Relaxed surfaces of YLaSnOSBa (P4/nmm)

Miller indices refer to the conventional cell with roughly a = 4.6 Å, c = 15.5 Å. A slab's termination, or an adsorbate's site, needn't be the most stable one. Unless it was free, the lattice is the bulk crystal's, which may come from another functional.

A (001) slab with La2Sn2Y2O2 beyond the crystal's formula (2 Ba, 4 La, 4 O, 2 S, 4 Sn and 4 Y atoms), relaxed in r2SCAN+rVV10:
20
Lattice="4.5588 0 0 0 4.5588 0 0 0 37.4439" pbc="T T F"
La 1.14 1.14 7.982
Sn 3.419 3.419 8.359
O 1.14 1.14 10.345
Y 3.419 1.14 10.977
Y 1.14 3.419 10.977
O 3.419 3.419 11.579
Sn 1.14 1.14 13.551
La 3.419 3.419 14.036
S 3.419 3.419 17.083
Ba 1.14 1.14 17.154
Ba 3.419 3.419 20.29
S 1.14 1.14 20.361
La 1.14 1.14 23.408
Sn 3.419 3.419 23.893
O 1.14 1.14 25.865
Y 3.419 1.14 26.467
Y 1.14 3.419 26.467
O 3.419 3.419 27.099
Sn 1.14 1.14 29.085
La 3.419 3.419 29.462

A (001) slab with Y2O2 beyond the crystal's formula (2 Ba, 2 La, 4 O, 2 S, 2 Sn and 4 Y atoms), relaxed in r2SCAN+rVV10:
16
Lattice="4.5588 0 0 0 4.5588 0 0 0 32.5281" pbc="T T F"
O 1.14 1.14 7.982
Y 3.419 1.14 8.641
Y 1.14 3.419 8.641
O 3.419 3.419 8.554
Sn 1.14 1.14 11.072
La 3.419 3.419 11.755
S 3.419 3.419 14.63
Ba 1.14 1.14 14.728
Ba 3.419 3.419 17.8
S 1.14 1.14 17.898
La 1.14 1.14 20.773
Sn 3.419 3.419 21.456
Y 3.419 1.14 23.887
Y 1.14 3.419 23.887
O 1.14 1.14 23.974
O 3.419 3.419 24.546

A (001) slab with Ba2La4Sn4Y4O4 beyond the crystal's formula (6 Ba, 8 La, 8 O, 4 S, 8 Sn and 8 Y atoms), relaxed in r2SCAN+rVV10:
42
Lattice="4.5588 0 0 0 9.1176 0 0 0 43.6947" pbc="T T F"
Ba 3.419 1.133 8.014
La 1.14 3.444 11.136
La 1.14 7.953 11.137
Sn 3.419 1.14 11.449
Sn 3.419 5.699 11.5
O 1.14 3.408 13.487
O 1.14 7.989 13.487
Y 1.14 1.14 14.141
Y 3.419 3.421 14.135
Y 1.14 5.699 14.127
Y 3.419 7.977 14.135
O 3.419 1.14 14.689
O 3.419 5.699 14.684
Sn 1.14 3.42 16.68
Sn 1.14 7.977 16.68
La 3.419 1.14 17.182
La 3.419 5.698 17.181
S 3.419 1.14 20.206
S 3.419 5.698 20.206
Ba 1.14 3.419 20.285
Ba 1.14 7.978 20.285
Ba 3.419 1.14 23.41
Ba 3.419 5.698 23.409
S 1.14 3.419 23.489
S 1.14 7.978 23.488
La 1.14 3.419 26.514
La 1.14 7.978 26.513
Sn 3.419 1.141 27.015
Sn 3.419 5.697 27.015
O 1.14 3.419 29.011
O 1.14 7.978 29.006
Y 1.14 1.141 29.56
Y 3.419 3.419 29.568
Y 1.14 5.697 29.56
Y 3.419 7.978 29.554
O 3.419 1.128 30.207
O 3.419 5.709 30.208
Sn 1.14 3.419 32.195
Sn 1.14 7.978 32.246
La 3.419 1.165 32.558
La 3.419 5.674 32.559
Ba 1.14 7.985 35.68

A (001) slab (2 Ba, 2 La, 2 O, 2 S, 2 Sn and 2 Y atoms), relaxed in r2SCAN+rVV10:
12
Lattice="4.5588 0 0 0 4.5588 0 0 0 28.1808" pbc="T T F"
S 1.14 1.14 8.031
Ba 3.419 3.419 7.95
La 1.14 1.14 11.02
Sn 3.419 3.419 11.5
O 1.14 1.14 13.489
Y 3.419 1.14 14.09
Y 1.14 3.419 14.09
O 3.419 3.419 14.692
Sn 1.14 1.14 16.681
La 3.419 3.419 17.16
Ba 1.14 1.14 20.231
S 3.419 3.419 20.15

A (001) slab with Ba4S2 beyond the crystal's formula (8 Ba, 4 La, 4 O, 6 S, 4 Sn and 4 Y atoms), relaxed in r2SCAN+rVV10:
30
Lattice="4.5588 0 0 0 9.1176 0 0 0 34.5922" pbc="T T F"
S 3.419 1.141 8
Ba 1.14 3.289 8.029
Ba 1.14 8.111 8.028
S 1.14 3.414 11.102
S 1.14 7.984 11.1
Ba 3.419 1.141 11.188
Ba 3.419 5.699 11.161
La 1.14 3.416 14.247
La 1.14 7.981 14.245
Sn 3.419 1.141 14.718
Sn 3.419 5.698 14.69
O 1.14 3.421 16.697
O 1.14 7.976 16.685
Y 1.14 1.139 17.298
Y 3.419 3.418 17.299
Y 1.14 5.7 17.293
Y 3.419 7.979 17.294
O 3.419 1.141 17.907
O 3.419 5.697 17.896
Sn 1.14 3.42 19.902
Sn 1.14 7.977 19.874
La 3.419 1.137 20.348
La 3.419 5.701 20.345
Ba 1.14 3.419 23.431
Ba 1.14 7.977 23.405
S 3.419 1.134 23.493
S 3.419 5.704 23.49
Ba 3.419 1.007 26.564
Ba 3.419 5.829 26.563
S 1.14 7.977 26.592
